Relaxed structures: Al0.625Ga0.375As/In0.625Al0.375P on GaAs(001)

Each layer is strained to the substrate's lattice, and an alloy is one quasirandom cell.

A superlattice of the two layers (Al24As24Ga7In17P24), relaxed in r2SCAN:
96
Lattice="7.9917 0 0 0 7.9917 0 0 0 34.3932" pbc="T T T"
Al 0.01 0 0.752
Al 3.988 0 0.782
Al 0.01 3.996 0.773
Ga 3.988 3.996 0.8
As 1.99 0 2.186
As 6.003 0 2.168
As 1.99 3.996 2.206
As 6.004 3.996 2.188
Al 1.995 1.995 3.598
Al 5.997 1.995 3.585
Al 1.995 5.996 3.598
Al 5.997 5.996 3.585
As 4 1.995 4.994
As 7.988 1.995 5
As 4 5.997 4.994
As 7.988 5.997 5
Al 0.002 0 6.408
Ga 4 0 6.409
Ga 3.997 3.996 6.404
Ga 7.99 3.996 6.406
As 1.998 0 7.813
As 5.997 0 7.814
As 1.998 3.996 7.814
As 5.994 3.996 7.816
Al 1.996 1.997 9.214
Ga 5.993 1.997 9.222
Al 1.996 5.995 9.214
Ga 5.993 5.995 9.222
As 0.003 1.99 10.633
As 3.992 1.994 10.621
As 0.003 6.002 10.633
As 3.992 5.998 10.621
Al 4 0 12.032
Ga 3.999 3.996 12.019
Al 7.987 3.996 12.023
Al 7.988 0 12.057
As 1.997 3.996 13.426
As 5.993 3.996 13.433
As 2.015 0 13.454
As 5.977 0 13.462
Al 2.02 2.011 14.848
Al 2.02 5.981 14.848
Al 5.971 2.011 14.857
Al 5.971 5.98 14.857
As 0.005 1.997 16.198
As 0.005 5.995 16.198
As 3.991 2.092 16.285
As 3.991 5.9 16.285
In 0.008 0 17.837
In 3.989 0 17.827
In 0.005 3.996 17.832
Al 3.986 3.996 17.807
P 2.114 3.996 19.241
P 5.874 3.996 19.206
P 5.992 0 19.338
P 2.001 0 19.37
In 2.04 2.036 20.841
In 5.955 2.038 20.796
In 2.04 5.956 20.841
In 5.955 5.954 20.796
P 7.969 2.112 22.295
P 7.969 5.88 22.295
P 4.024 1.999 22.415
P 4.024 5.992 22.415
Al 4.036 0 23.705
In 7.941 0 23.696
Al 4.032 3.996 23.699
Al 7.949 3.996 23.692
P 1.995 3.996 24.9
P 2.103 0 25.016
P 5.988 3.996 25.087
P 5.876 0 25.202
In 2.037 2.037 26.473
Al 5.959 2.032 26.471
In 2.037 5.955 26.473
Al 5.959 5.96 26.471
P 7.892 2.001 27.811
P 7.892 5.991 27.811
P 4.103 2.116 27.939
P 4.103 5.876 27.939
In 4.034 0 29.338
In 7.954 0 29.332
In 7.956 3.996 29.343
Al 4.035 3.996 29.369
P 2.093 3.996 30.723
P 1.996 0 30.812
P 5.898 3.996 30.808
P 5.996 0 30.896
In 2.017 2.022 32.309
In 2.017 5.97 32.309
In 5.98 2.022 32.367
In 5.98 5.969 32.367
P 0.019 2.015 33.865
P 3.981 2.004 33.898
P 0.019 5.977 33.865
P 3.981 5.988 33.898
